Relaxed structures from a DFT study of these cases:
- an O vacancy near the interface of amorphous SiO2 on amorphous InGaZnO4 (model 2)
- an O vacancy with added 2 H near the interface of amorphous SiO2 on amorphous InGaZnO4 (model 2)

They can include metastable forms and reference structures, such as a clean host or a free molecule. Learned potentials proposed many of the starting structures, and made any amorphous part.

A periodic cell (Ga20H2In20O149Si35Zn20, charge +2), relaxed in r2SCAN:
246
Lattice="11 0 0 0 11 0 0 0 26.7144" pbc="T T T"
In 8.432 5.785 0.042
In 0.036 9.027 0.041
Zn 9.063 1.163 0.203
O 7.032 1.448 0.158
O 3.591 9.02 0.184
O 7.295 3.942 0.505
Zn 10.781 3.52 0.561
O 6.714 6.876 0.712
Zn 5.922 0.145 0.915
O 6.826 9.463 0.876
O 9.768 10.544 0.95
Ga 2.591 10.495 1.08
Zn 2.697 7.538 1.225
O 9.779 7.815 1.276
Zn 2.411 2.529 1.672
O 3.979 6.193 1.659
O 4.263 0.07 1.763
O 9.632 2.422 1.812
O 1.474 9.17 1.796
O 1.086 4.075 1.959
O 9.123 5.329 2.046
O 1.643 0.835 2.121
In 8.527 9.224 2.215
Zn 10.753 6.554 2.3
Zn 10.611 0.691 2.396
In 7.932 3.442 2.53
In 5.734 6.655 2.55
O 1.517 6.821 2.935
O 3.487 3.255 3.043
In 2.845 5.207 3.126
O 6.654 2.009 3.335
O 7.489 7.643 3.4
Ga 4.61 10.246 3.411
O 9.006 10.804 3.499
O 6.788 5.069 3.586
Ga 1.675 8.581 3.599
In 0.061 3.552 3.677
O 3.588 8.729 3.654
O 6.411 10.191 3.713
Ga 8.525 6.002 3.762
Zn 4.871 2.359 3.986
Zn 1.977 0.794 4.148
Ga 7.431 0.654 4.345
O 0.255 1.635 4.3
O 9.186 4.076 4.346
O 4.452 6.219 4.394
O 10.076 6.783 4.376
O 3.886 0.594 4.457
O 0.974 9.999 4.591
O 1.545 4.63 5.019
Zn 6.934 8.677 5.05
Zn 10.146 0.09 5.108
Ga 5.785 5.135 5.258
Ga 3.77 7.689 5.407
O 1.851 7.773 5.524
O 8.662 1.318 5.599
O 4.642 3.625 5.581
O 5.068 8.999 5.898
Ga 2.81 3.633 6.007
In 0.306 6.33 5.998
O 6.69 6.749 6.057
O 8.317 9.59 6.075
O 6.186 0.962 6.203
In 9.054 3.225 6.316
O 7.096 4.238 6.344
O 2.513 1.814 6.372
Ga 1.155 9.468 6.424
In 4.357 0.016 6.452
O 0.029 10.944 6.902
O 9.624 5.302 7.021
O 4.03 6.715 7.043
Zn 7.856 0.386 7.227
Zn 6.141 2.707 7.156
Ga 7.81 5.816 7.203
Ga 0.927 1.466 7.329
O 2.734 9.893 7.26
O 10.881 2.962 7.361
Zn 5.638 7.776 7.434
O 10.92 8.321 7.41
Ga 9.119 8.874 7.517
O 2.819 4.117 7.788
O 8.01 2.288 8.05
O 1.134 6.129 8.149
Ga 3.012 5.898 8.291
O 8.309 7.4 8.269
Zn 3.377 2.373 8.476
Zn 10.995 4.536 8.451
O 4.462 0.625 8.572
O 8.431 10.14 8.757
O 5.286 3.062 8.91
O 7.144 5.318 8.941
O 5.513 8.877 8.928
O 1.726 1.453 9.025
Ga 0.673 7.802 9.164
In 3.599 9.741 9.157
O 2.579 7.847 9.612
Ga 8.602 2.724 9.705
Ga 5.617 4.668 9.706
Ga 8.685 6.204 9.72
O 4.136 5.733 9.82
O 9.487 4.425 9.978
Zn 9.859 10.603 10.021
O 9.941 1.54 10.126
O 0.431 9.486 10.059
O 10.414 6.911 10.221
In 7.098 9.074 10.208
In 5.261 1.389 10.393
Ga 0.679 2.036 10.379
O 1.127 3.846 10.651
O 7.331 2.229 10.997
Ga 3.585 7.163 11.095
O 7.916 7.219 11.087
O 3.504 10.654 11.069
Zn 10.907 5.225 11.335
O 6.133 10.679 11.344
O 4.094 2.884 11.363
H 7.028 3.912 11.496
O 6.36 4.65 11.543
O 5.274 7.92 11.583
O 8.742 9.812 11.56
Ga 2.685 4.026 11.663
In 1.578 10.018 11.713
O 0.918 1.012 11.862
O 2.865 5.808 12.162
In 9.667 7.995 12.285
In 7.69 0.614 12.379
O 2.8 8.396 12.454
In 6.547 6.569 12.566
In 4.566 9.681 12.658
O 10.873 6.371 12.825
Zn 5.206 3.456 12.954
Zn 1.585 7.014 13.345
O 0.294 9.139 13.293
O 6.046 1.812 13.412
O 2.227 3.623 13.42
In 1.558 1.757 13.639
O 8.168 7.144 13.74
H 9.831 1.997 14.032
O 2.153 10.805 13.968
O 8.782 0.502 14.085
O 10.552 2.67 14.134
In 3.798 5.08 14.244
O 5.289 6.84 14.2
O 5.405 10.513 14.347
Si 0.98 9.87 14.6
Si 5.51 1.067 14.771
O 2.477 6.522 15.097
O 9.178 8.954 15.135
O 3.984 1.666 15.21
Si 8.319 7.599 15.294
Si 9.303 10.552 15.29
O 10.913 10.843 15.348
Si 5.418 7.348 15.734
O 1.563 8.848 15.683
O 1.374 2.487 15.828
Si 10.73 2.977 15.774
O 6.606 1.481 15.923
O 6.892 7.928 15.995
O 4.195 8.371 15.989
O 9.087 6.485 16.145
Si 2.677 7.776 16.137
O 9.389 2.248 16.296
Si 3.013 2.454 16.26
O 3.647 3.96 16.353
O 10.695 4.459 16.374
O 5.135 6.046 16.681
O 8.546 10.911 16.68
Si 8.013 1.433 16.765
Si 9.653 5.424 17.215
Si 4.662 4.71 17.441
O 2.989 1.757 17.674
O 2.481 7.472 17.701
O 5.944 3.836 17.81
O 8.453 4.553 17.84
O 7.721 2.031 18.226
O 10.428 6.214 18.367
O 0.63 0.793 18.519
Si 7.37 3.581 18.55
O 3.747 4.913 18.718
Si 1.937 1.723 18.904
O 1.419 3.207 19.284
Si 2.538 7.918 19.261
O 9.829 9.731 19.386
O 2.928 9.47 19.48
Si 10.786 0.022 19.695
Si 10.837 6.559 19.899
O 1.106 7.543 19.881
O 2.847 1.068 20.058
O 7.317 3.814 20.129
O 3.63 7.084 20.093
Si 3.843 5.502 20.23
O 9.856 1.122 20.453
O 0.159 5.137 20.622
Si 2.522 10.576 20.602
Si 1.301 3.989 20.718
O 9.691 7.419 20.653
O 0.925 10.506 20.729
O 5.302 5.32 20.812
Si 9.264 8.977 20.757
O 2.706 4.722 21.067
O 7.671 9.051 21.076
Si 6.51 4.443 21.391
O 1.017 2.822 21.797
Si 9.351 0.605 21.917
O 7.732 0.548 22.029
O 9.795 9.997 21.962
O 3.17 10.424 22.037
O 7.44 5.431 22.218
O 5.861 3.248 22.253
Si 7.208 10.012 22.33
O 5.622 9.86 22.401
O 10.037 1.553 23.024
Si 4.373 10.611 23.075
Si 0.489 2.262 23.212
O 4.831 1.12 23.383
O 9.691 4.995 23.385
O 8.832 7.402 23.372
Si 8.315 5.861 23.501
Si 5.306 2.633 23.616
O 7.819 9.713 23.809
O 1.417 1.202 24.031
O 3.972 3.394 24.192
O 0.549 3.493 24.241
O 0.997 6.023 24.264
Si 8.892 8.646 24.404
Si 10.84 4.908 24.487
O 3.88 9.952 24.454
O 6.472 2.792 24.743
O 3.261 7.35 24.817
O 10.33 9.167 24.835
O 7.589 5.585 24.887
Si 2.095 6.379 25.394
O 5.624 8.327 25.421
Si 4.039 8.656 25.391
Si 1.251 1.251 25.655
Si 3.496 3.535 25.724
O 8.207 8.11 25.81
O 2.772 4.961 25.938
O 10.283 4.928 26.032
O 10.832 1.825 26.192
O 2.427 2.349 26.258
O 1.575 10.788 26.254
Si 6.403 2.901 26.36
Si 6.764 8.226 26.528
O 1.331 7.152 26.593
O 4.798 3.185 26.678

A periodic cell (Ga20H2In20O149Si35Zn20, charge +2), relaxed in r2SCAN:
246
Lattice="11 0 0 0 11 0 0 0 26.7144" pbc="T T T"
In 8.402 5.758 0.021
O 7.03 1.433 0.133
In 0.031 9.021 0.061
Zn 9.06 1.161 0.21
O 3.585 9.013 0.186
O 7.296 3.918 0.5
Zn 10.777 3.523 0.562
O 6.691 6.849 0.721
Zn 5.922 0.129 0.891
O 6.822 9.443 0.876
O 9.759 10.546 0.96
Ga 2.593 10.486 1.097
Zn 2.693 7.534 1.231
O 9.783 7.832 1.313
Zn 2.406 2.522 1.675
O 3.973 6.187 1.672
O 4.273 0.056 1.762
O 9.64 2.426 1.833
O 1.476 9.163 1.812
O 1.086 4.075 1.955
O 9.109 5.33 2.042
O 1.65 0.827 2.142
In 8.513 9.224 2.23
Zn 10.748 6.544 2.301
Zn 10.613 0.678 2.407
In 7.929 3.441 2.531
In 5.729 6.643 2.567
O 1.508 6.816 2.949
O 3.464 3.24 3.068
In 2.832 5.2 3.123
O 6.661 1.997 3.328
O 7.483 7.627 3.413
Ga 4.622 10.224 3.404
O 9.004 10.798 3.51
O 6.787 5.058 3.598
Ga 1.667 8.575 3.613
In 0.048 3.528 3.657
O 3.583 8.719 3.668
O 6.423 10.169 3.711
Ga 8.528 5.995 3.77
Zn 4.877 2.344 3.965
Zn 1.988 0.798 4.176
O 0.252 1.624 4.307
Ga 7.427 0.648 4.358
O 9.19 4.084 4.352
O 4.45 6.206 4.412
O 10.075 6.776 4.395
O 3.907 0.575 4.452
O 0.974 9.994 4.609
O 1.539 4.625 5.003
Zn 10.148 0.067 5.114
Zn 6.949 8.659 5.064
Ga 5.794 5.13 5.27
Ga 3.761 7.678 5.417
O 1.838 7.766 5.545
O 8.682 1.32 5.595
O 4.661 3.606 5.565
O 5.079 8.972 5.896
Ga 2.821 3.618 5.955
In 0.313 6.292 5.992
O 6.697 6.74 6.099
O 8.362 9.542 6.072
O 6.219 0.925 6.166
O 2.493 1.806 6.301
In 9.057 3.238 6.314
O 7.099 4.242 6.364
Ga 1.16 9.471 6.444
In 4.391 10.974 6.433
O 0.04 10.957 6.917
Zn 6.149 2.682 7.114
O 9.59 5.333 7.071
O 4.02 6.716 7.062
Zn 7.894 0.384 7.217
Ga 0.92 1.505 7.284
Ga 7.759 5.795 7.293
O 2.749 9.886 7.261
O 10.895 3.016 7.351
Zn 5.631 7.758 7.452
O 10.938 8.355 7.5
Ga 9.115 8.839 7.544
O 2.833 4.079 7.742
O 8.007 2.293 8.018
O 1.153 6.113 8.139
Ga 3.019 5.833 8.269
Zn 3.418 2.343 8.404
O 8.273 7.41 8.376
O 4.489 0.613 8.533
Zn 10.927 4.581 8.489
O 8.459 10.155 8.731
O 5.306 3.03 8.837
O 5.537 8.903 8.908
O 1.746 1.471 8.973
O 7.037 5.337 9.037
Ga 0.699 7.759 9.177
In 3.633 9.757 9.156
O 2.552 7.937 9.643
Ga 8.552 2.736 9.681
Ga 5.504 4.555 9.836
Ga 8.609 6.174 9.81
O 4.04 5.707 9.863
O 9.951 1.594 9.99
O 9.424 4.418 10.026
Zn 9.87 10.686 9.993
O 10.444 6.811 10.194
In 7.123 9.082 10.185
Ga 0.673 2.098 10.283
In 5.226 1.388 10.399
O 0.274 9.332 10.38
O 1.087 3.887 10.679
O 7.296 2.23 10.96
O 4.259 3.207 11.15
Ga 3.537 7.184 11.115
O 3.571 10.743 11.053
O 8.018 7.27 11.233
O 6.148 10.668 11.315
Zn 10.817 5.176 11.46
O 5.297 7.849 11.509
O 8.73 9.903 11.482
H 7.115 3.965 11.568
Ga 2.699 4.117 11.606
O 6.445 4.69 11.621
O 0.869 1.048 11.742
In 1.682 10.137 11.794
In 9.95 8.228 11.9
O 2.63 5.905 12.159
In 7.656 0.677 12.363
O 2.87 8.477 12.453
In 6.589 6.579 12.614
In 4.675 9.628 12.631
O 10.605 6.44 12.885
Zn 5.167 3.54 12.961
O 5.876 1.819 13.313
O 2.527 3.476 13.326
Zn 1.445 7.123 13.409
O 0.419 9 13.383
In 1.204 1.944 13.542
H 9.193 6.326 13.683
O 1.955 10.991 13.906
O 8.687 0.378 14.013
O 10.583 3.159 14.003
O 8.258 6.51 14.08
O 5.373 7.184 14.154
In 3.756 5.179 14.258
O 5.421 10.502 14.325
Si 0.979 9.926 14.638
Si 5.448 1.071 14.721
O 8.956 8.858 14.914
O 2.464 6.663 15.091
O 3.951 1.593 15.223
Si 9.173 10.451 15.207
O 10.772 10.683 15.378
Si 8.395 7.461 15.468
Si 10.642 3.087 15.6
O 1.296 2.448 15.742
O 1.76 9.061 15.731
O 6.592 1.54 15.797
Si 5.461 7.344 15.76
O 9.353 2.244 16.107
Si 2.911 2.401 16.173
O 6.97 7.703 16.174
Si 2.721 7.864 16.199
O 4.283 8.35 16.188
O 3.574 3.911 16.262
O 5.078 5.903 16.438
O 9.391 6.688 16.426
O 10.686 4.438 16.482
Si 8.009 1.446 16.62
O 8.44 10.879 16.591
Si 4.614 4.636 17.337
Si 9.721 5.402 17.365
O 2.896 1.792 17.634
O 2.394 7.501 17.728
O 5.899 3.803 17.777
O 8.369 4.631 17.795
O 7.748 2.045 18.095
O 0.582 0.79 18.529
Si 7.351 3.564 18.483
O 3.724 4.95 18.61
O 10.485 6.002 18.619
Si 1.883 1.738 18.884
O 1.371 3.211 19.327
Si 2.534 7.913 19.296
O 9.834 9.695 19.436
O 2.932 9.461 19.51
Si 10.768 0.012 19.714
O 2.832 1.074 20.01
O 1.137 7.529 19.984
O 7.334 3.725 20.08
Si 3.893 5.475 20.142
Si 10.899 6.51 20.09
O 3.661 7.059 20.061
O 9.831 1.101 20.478
Si 2.519 10.599 20.596
O 5.379 5.293 20.661
O 0.924 10.519 20.743
Si 1.38 3.955 20.783
O 9.736 7.403 20.774
Si 9.289 8.957 20.82
O 0.279 5.142 20.881
O 2.829 4.645 21.024
O 7.692 9.031 21.125
Si 6.532 4.401 21.325
O 1.128 2.765 21.845
Si 9.357 0.593 21.953
O 9.81 9.99 22.017
O 3.179 10.47 22.03
O 7.74 0.532 22.09
O 5.83 3.26 22.224
O 7.456 5.381 22.177
O 5.624 9.848 22.42
Si 7.212 9.993 22.369
O 10.059 1.557 23.037
Si 4.375 10.615 23.078
Si 0.52 2.241 23.236
O 4.846 1.118 23.394
O 9.674 4.957 23.398
O 8.81 7.361 23.39
Si 8.293 5.816 23.488
Si 5.301 2.641 23.598
O 7.809 9.676 23.852
O 1.426 1.176 24.068
O 3.963 3.387 24.189
O 0.56 3.483 24.256
O 0.981 6.015 24.275
Si 8.882 8.6 24.426
Si 10.832 4.891 24.489
O 3.872 9.945 24.451
O 6.47 2.801 24.724
O 3.245 7.345 24.823
O 7.547 5.543 24.867
O 10.32 9.117 24.858
Si 2.083 6.37 25.402
O 5.614 8.313 25.427
Si 4.03 8.65 25.391
Si 1.25 1.239 25.684
Si 3.493 3.526 25.723
O 8.199 8.05 25.832
O 2.767 4.951 25.941
O 10.265 4.92 26.034
O 10.832 1.822 26.213
O 2.429 2.34 26.275
Si 6.401 2.89 26.341
O 1.564 10.775 26.283
Si 6.75 8.198 26.537
O 1.324 7.136 26.61
O 4.8 3.175 26.671

A periodic cell (Ga20H2In20O149Si35Zn20, charge +2), relaxed in r2SCAN:
246
Lattice="11 0 0 0 11 0 0 0 26.7144" pbc="T T T"
O 4.766 3.18 0.014
In 8.394 5.756 0.01
In 0.024 9.033 0.049
Zn 9.048 1.175 0.218
O 7.016 1.446 0.168
O 3.585 9.02 0.193
O 7.268 3.935 0.511
Zn 10.781 3.527 0.562
O 6.682 6.851 0.707
Zn 5.915 0.117 0.888
O 6.835 9.446 0.865
O 9.761 10.557 0.95
Ga 2.584 10.498 1.097
Zn 2.692 7.551 1.244
O 9.78 7.846 1.303
Zn 2.4 2.525 1.719
O 3.972 6.197 1.674
O 4.268 0.063 1.756
O 9.635 2.438 1.819
O 1.467 9.177 1.811
O 1.086 4.086 1.961
O 9.109 5.344 2.026
O 1.651 0.827 2.154
In 8.521 9.24 2.225
Zn 10.756 6.557 2.278
Zn 10.613 0.693 2.411
In 7.936 3.46 2.529
In 5.733 6.654 2.559
O 1.509 6.835 2.952
O 3.436 3.248 3.134
In 2.832 5.22 3.126
O 6.667 2.027 3.333
O 7.483 7.645 3.396
Ga 4.626 10.238 3.4
O 9.003 10.828 3.49
O 6.795 5.081 3.6
Ga 1.66 8.598 3.609
In 0.056 3.538 3.67
O 3.579 8.735 3.659
O 6.43 10.193 3.704
Ga 8.534 6.019 3.75
Zn 4.892 2.365 3.985
Zn 1.988 0.823 4.202
Ga 7.44 0.671 4.341
O 0.228 1.623 4.291
O 9.191 4.1 4.338
O 3.925 0.593 4.439
O 4.469 6.229 4.409
O 10.081 6.802 4.367
O 0.972 10.01 4.62
O 1.544 4.653 4.999
Zn 10.132 0.046 5.123
Zn 6.966 8.681 5.055
Ga 5.813 5.164 5.278
Ga 3.771 7.703 5.399
O 1.847 7.784 5.544
O 8.684 1.33 5.601
O 4.681 3.634 5.589
Ga 2.827 3.614 5.922
O 5.087 8.999 5.877
In 0.321 6.321 5.965
O 8.441 9.541 5.995
O 6.727 6.792 6.109
O 6.221 0.992 6.173
O 2.479 1.804 6.226
In 9.055 3.257 6.3
In 4.412 0.016 6.421
O 7.121 4.298 6.369
Ga 1.183 9.489 6.449
O 0.045 10.963 6.937
O 9.64 5.349 7.018
O 4.011 6.732 7.044
Zn 7.869 0.462 7.218
Zn 6.141 2.761 7.154
O 2.775 9.933 7.242
Ga 0.947 1.513 7.262
O 10.924 3.023 7.272
Ga 7.827 5.856 7.277
Zn 5.616 7.772 7.436
O 10.98 8.368 7.506
Ga 9.163 8.89 7.499
O 2.796 4.075 7.711
O 8.005 2.376 8.034
Ga 3.031 5.815 8.249
O 1.157 6.13 8.213
Zn 10.969 4.559 8.413
O 8.431 7.434 8.372
O 4.527 0.691 8.527
Zn 3.454 2.418 8.467
O 8.44 10.209 8.649
O 5.558 8.982 8.838
O 1.793 1.462 8.944
O 5.323 3.147 8.894
O 7.096 5.443 9.007
In 3.654 9.823 9.132
Ga 0.718 7.786 9.197
O 2.55 8.026 9.643
Ga 8.539 2.812 9.718
O 4.073 5.751 9.807
Ga 8.623 6.241 9.844
Zn 9.867 10.839 9.834
O 10.013 1.725 9.875
Ga 5.616 4.676 9.891
O 9.475 4.507 9.977
In 7.096 9.216 10.147
Ga 0.74 2.112 10.26
O 0.237 9.44 10.286
In 5.302 1.44 10.389
O 10.536 6.9 10.429
O 1.201 3.879 10.604
O 7.338 2.111 10.932
O 3.546 10.762 11.024
Ga 3.547 7.194 11.053
O 8.04 7.437 11.201
O 4.242 3.087 11.255
Zn 10.9 5.126 11.327
O 8.741 10.125 11.348
O 5.258 7.95 11.439
O 6.11 10.686 11.359
Ga 2.751 4.077 11.648
O 6.398 4.835 11.59
O 0.823 1.071 11.742
In 1.674 10.154 11.694
In 9.883 8.465 11.794
O 2.707 5.89 12.106
In 7.646 0.668 12.445
O 2.804 8.473 12.42
In 6.524 6.643 12.51
In 4.613 9.652 12.611
Zn 5.464 3.603 12.842
O 10.812 5.883 13.108
O 0.293 8.807 13.333
O 6.013 1.837 13.402
O 2.362 3.556 13.372
Zn 1.58 7.054 13.358
In 1.217 1.893 13.572
H 10.877 5.099 13.693
H 9.109 6.346 13.669
O 1.885 10.861 13.802
O 8.267 6.798 13.939
O 10.57 3.101 14.114
O 5.328 7.158 14.099
O 8.357 10.703 14.061
In 3.827 5.03 14.255
O 5.297 10.504 14.32
Si 0.884 9.821 14.54
Si 5.451 1.048 14.739
O 2.483 6.566 15.076
O 3.946 1.606 15.197
O 10.722 10.728 15.196
Si 9.161 10.253 15.351
Si 8.372 7.359 15.534
O 9.315 8.639 15.498
O 1.645 8.949 15.641
Si 10.648 2.952 15.709
Si 5.415 7.345 15.697
O 1.314 2.336 15.78
O 6.577 1.398 15.877
O 9.3 2.15 16.146
Si 2.672 7.806 16.143
O 6.921 7.777 16.08
O 4.221 8.336 16.125
Si 2.937 2.373 16.205
O 3.592 3.886 16.305
O 9.037 6.14 16.287
O 5.102 5.911 16.437
Si 7.979 1.335 16.712
O 10.743 4.255 16.657
O 8.496 10.803 16.718
Si 4.669 4.632 17.337
Si 9.695 5.223 17.442
O 2.95 1.753 17.661
O 5.984 3.807 17.721
O 2.356 7.495 17.686
O 8.518 4.396 18.135
O 7.676 1.903 18.186
O 0.599 0.801 18.53
O 10.434 6.182 18.479
Si 7.317 3.425 18.59
O 3.812 4.923 18.637
Si 1.913 1.731 18.897
Si 2.518 7.927 19.245
O 1.409 3.212 19.305
O 9.824 9.726 19.42
O 2.899 9.48 19.457
Si 10.769 0.03 19.711
O 2.834 1.074 20.047
Si 10.864 6.553 19.999
O 3.67 7.095 19.992
O 1.134 7.534 19.957
Si 3.891 5.515 20.148
O 7.133 3.563 20.168
O 9.837 1.125 20.475
Si 2.511 10.583 20.589
Si 1.349 3.991 20.741
O 0.199 5.137 20.725
O 9.718 7.43 20.731
O 0.916 10.522 20.742
O 5.345 5.355 20.758
Si 9.274 8.985 20.801
O 2.766 4.735 21.002
O 7.68 9.065 21.114
Si 6.449 4.378 21.389
O 1.101 2.828 21.835
Si 9.36 0.615 21.95
O 9.804 10.009 22.002
O 3.177 10.405 22.013
O 7.743 0.557 22.098
O 7.476 5.31 22.172
O 5.703 3.289 22.299
O 5.629 9.873 22.44
Si 7.215 10.017 22.373
O 10.07 1.575 23.032
Si 4.349 10.597 23.082
Si 0.526 2.269 23.232
O 4.766 1.111 23.418
O 9.705 4.977 23.386
O 8.772 7.355 23.36
Si 8.299 5.796 23.474
Si 5.217 2.628 23.658
O 7.822 9.684 23.847
O 1.431 1.2 24.065
O 3.89 3.378 24.251
O 0.571 3.496 24.269
O 0.994 6.025 24.288
Si 8.879 8.584 24.407
O 3.836 9.916 24.444
Si 10.842 4.904 24.496
O 6.402 2.78 24.764
O 10.325 9.079 24.836
O 7.56 5.512 24.853
O 3.264 7.316 24.858
Si 2.079 6.371 25.433
O 5.618 8.335 25.422
Si 4.028 8.642 25.401
Si 1.233 1.246 25.683
Si 3.452 3.528 25.787
O 8.197 8.034 25.814
O 10.266 4.929 26.035
O 2.73 4.952 26.006
O 10.811 1.827 26.198
O 2.397 2.336 26.319
O 1.55 10.78 26.279
Si 6.367 2.892 26.38
Si 6.755 8.202 26.529
O 1.315 7.154 26.624

A periodic cell (Ga20H2In20O149Si35Zn20, charge +2), relaxed in r2SCAN:
246
Lattice="11 0 0 0 11 0 0 0 26.7144" pbc="T T T"
In 8.392 5.779 0.028
In 0.012 9.032 0.038
Zn 9.047 1.174 0.215
O 7.012 1.454 0.156
O 3.568 9.009 0.198
O 7.271 3.941 0.51
Zn 10.772 3.533 0.565
O 6.673 6.864 0.71
Zn 5.907 0.136 0.886
O 6.816 9.456 0.869
O 9.752 10.551 0.947
Ga 2.577 10.49 1.093
Zn 2.681 7.529 1.238
O 9.764 7.829 1.283
Zn 2.411 2.517 1.694
O 3.964 6.179 1.67
O 4.263 0.058 1.758
O 9.632 2.426 1.82
O 1.456 9.169 1.811
O 1.09 4.07 1.961
O 9.112 5.335 2.035
O 1.652 0.825 2.148
In 8.511 9.231 2.218
Zn 10.747 6.568 2.292
Zn 10.618 0.684 2.402
In 7.934 3.448 2.53
In 5.725 6.638 2.56
O 1.51 6.82 2.95
O 3.463 3.233 3.099
In 2.834 5.197 3.131
O 6.674 2.009 3.35
O 7.482 7.632 3.394
Ga 4.633 10.228 3.399
O 9.023 10.8 3.499
O 6.796 5.063 3.599
Ga 1.685 8.586 3.605
O 3.602 8.713 3.643
In 0.065 3.532 3.674
O 6.438 10.182 3.705
Ga 8.531 6.003 3.757
Zn 4.89 2.348 3.994
Zn 2.004 0.817 4.196
Ga 7.456 0.648 4.345
O 0.247 1.616 4.296
O 9.197 4.077 4.342
O 4.474 6.2 4.402
O 10.077 6.792 4.373
O 3.933 0.572 4.457
O 1.002 9.996 4.624
O 1.555 4.63 5.021
Zn 6.964 8.662 5.048
Zn 10.169 0.047 5.117
Ga 5.812 5.128 5.279
Ga 3.79 7.67 5.4
O 1.879 7.763 5.532
O 8.696 1.296 5.606
O 4.677 3.61 5.598
O 5.095 8.973 5.875
Ga 2.834 3.609 5.98
In 0.332 6.33 5.971
O 8.395 9.54 6.031
O 6.737 6.747 6.093
O 6.233 0.954 6.214
O 2.497 1.79 6.262
In 9.068 3.216 6.3
O 7.128 4.241 6.358
In 4.415 10.989 6.446
Ga 1.203 9.458 6.451
O 0.06 10.924 6.94
O 9.664 5.306 6.998
O 4.054 6.677 7.036
Zn 7.902 0.393 7.227
Zn 6.172 2.714 7.176
Ga 7.852 5.811 7.24
Ga 0.974 1.463 7.293
O 10.905 2.942 7.324
O 2.79 9.885 7.266
Zn 5.637 7.756 7.427
O 10.988 8.292 7.44
Ga 9.187 8.844 7.481
O 2.828 4.073 7.767
O 8.046 2.31 8.058
O 1.173 6.099 8.211
Ga 3.067 5.842 8.303
O 8.426 7.394 8.339
Zn 0.026 4.524 8.367
Zn 3.468 2.401 8.526
O 4.508 0.636 8.559
O 8.518 10.153 8.689
O 5.598 8.949 8.848
O 5.37 3.073 8.947
O 1.795 1.465 8.978
O 7.224 5.313 8.966
Ga 0.776 7.78 9.201
In 3.652 9.737 9.166
O 2.688 7.803 9.572
Ga 8.632 2.741 9.72
O 4.17 5.639 9.831
Ga 8.737 6.173 9.786
Zn 10.067 10.601 9.812
Ga 5.74 4.641 9.855
O 9.595 4.43 9.959
O 0.644 9.515 10.001
O 9.997 1.545 10.051
In 7.207 9.042 10.111
Ga 0.735 2.035 10.322
In 5.417 1.329 10.351
O 10.559 6.926 10.416
O 1.274 3.776 10.73
O 7.416 2.066 10.98
Ga 3.645 7.083 11.059
O 8.012 7.265 11.108
O 3.654 10.672 11.077
Zn 0.039 5.144 11.259
O 4.303 2.873 11.398
O 5.329 7.875 11.448
O 9.006 9.787 11.372
O 6.303 10.59 11.364
O 6.494 4.797 11.564
Ga 2.84 3.946 11.734
In 1.708 10.079 11.733
O 0.906 1.005 11.8
In 8.043 0.485 12.174
O 2.83 5.783 12.163
In 9.707 7.999 12.275
O 2.876 8.396 12.381
In 6.582 6.599 12.568
In 4.725 9.566 12.612
H 4.804 1.774 12.845
Zn 5.525 3.785 12.874
O 10.922 6.152 12.948
O 0.374 8.904 13.322
O 5.616 1.818 13.399
Zn 1.713 7.11 13.354
O 2.52 3.452 13.483
In 1.253 1.857 13.621
H 10.628 5.606 13.694
O 8.24 7.244 13.756
O 2.008 10.855 13.865
O 10.626 3.122 14.043
O 5.272 7.16 14.111
O 8.384 10.935 14.056
In 3.847 5.088 14.298
O 5.277 10.453 14.374
Si 0.936 9.867 14.568
Si 5.35 0.974 14.849
O 2.487 6.602 15.109
O 10.776 10.839 15.154
Si 9.202 10.401 15.317
O 3.888 1.524 15.365
Si 8.349 7.523 15.368
O 9.319 8.795 15.479
Si 10.645 3.057 15.642
Si 5.406 7.401 15.705
O 1.608 8.972 15.713
O 6.581 1.497 15.773
O 1.275 2.399 15.828
O 9.273 2.287 16.07
O 9.031 6.261 16.075
O 6.912 7.848 16.053
O 4.209 8.391 16.138
Si 2.668 7.845 16.182
Si 2.885 2.418 16.269
O 3.574 3.922 16.306
O 5.072 5.969 16.462
Si 7.98 1.462 16.648
O 10.705 4.389 16.551
O 8.515 10.941 16.678
Si 9.625 5.366 17.287
Si 4.609 4.698 17.361
O 2.9 1.837 17.737
O 2.381 7.512 17.722
O 5.901 3.853 17.755
O 8.421 4.545 17.958
O 7.663 2.027 18.119
O 10.341 6.287 18.383
O 0.543 0.815 18.544
Si 7.298 3.546 18.537
O 3.728 4.99 18.645
Si 1.832 1.765 18.937
O 1.3 3.241 19.309
Si 2.474 7.956 19.283
O 9.747 9.76 19.411
O 2.861 9.508 19.5
Si 10.706 0.046 19.721
Si 10.772 6.603 19.919
O 1.05 7.577 19.918
O 2.741 1.111 20.099
O 7.188 3.7 20.123
O 3.589 7.116 20.079
Si 3.809 5.531 20.179
O 9.784 1.145 20.492
O 0.096 5.184 20.644
Si 2.443 10.609 20.625
Si 1.237 4.034 20.731
O 9.626 7.453 20.681
O 5.263 5.326 20.775
Si 9.194 9.006 20.783
O 0.847 10.519 20.751
O 2.665 4.752 21.008
O 7.603 9.084 21.106
Si 6.437 4.411 21.374
O 0.976 2.882 21.834
Si 9.299 0.625 21.961
O 9.731 10.015 21.995
O 7.681 0.572 22.101
O 3.108 10.442 22.052
O 7.416 5.369 22.189
O 5.756 3.256 22.262
O 5.567 9.883 22.438
Si 7.153 10.031 22.373
O 10.009 1.569 23.057
Si 4.305 10.621 23.098
Si 0.46 2.285 23.237
O 4.751 1.129 23.426
O 9.667 4.995 23.388
O 8.757 7.382 23.358
Si 8.268 5.83 23.483
Si 5.237 2.642 23.636
O 7.77 9.697 23.844
O 1.394 1.218 24.045
O 3.917 3.416 24.22
O 0.521 3.502 24.283
O 0.968 6.031 24.277
Si 8.849 8.616 24.404
Si 10.808 4.92 24.498
O 3.816 9.942 24.468
O 6.419 2.795 24.748
O 3.24 7.334 24.835
O 10.293 9.123 24.831
O 7.544 5.548 24.87
Si 2.063 6.378 25.413
O 5.596 8.337 25.422
Si 4.008 8.649 25.401
Si 1.23 1.253 25.67
Si 3.459 3.542 25.756
O 8.177 8.063 25.813
O 10.25 4.944 26.043
O 2.724 4.961 25.976
O 10.814 1.83 26.208
O 2.406 2.344 26.285
O 1.55 10.787 26.268
Si 6.372 2.905 26.365
Si 6.735 8.214 26.529
O 1.304 7.159 26.61
O 4.769 3.193 26.701
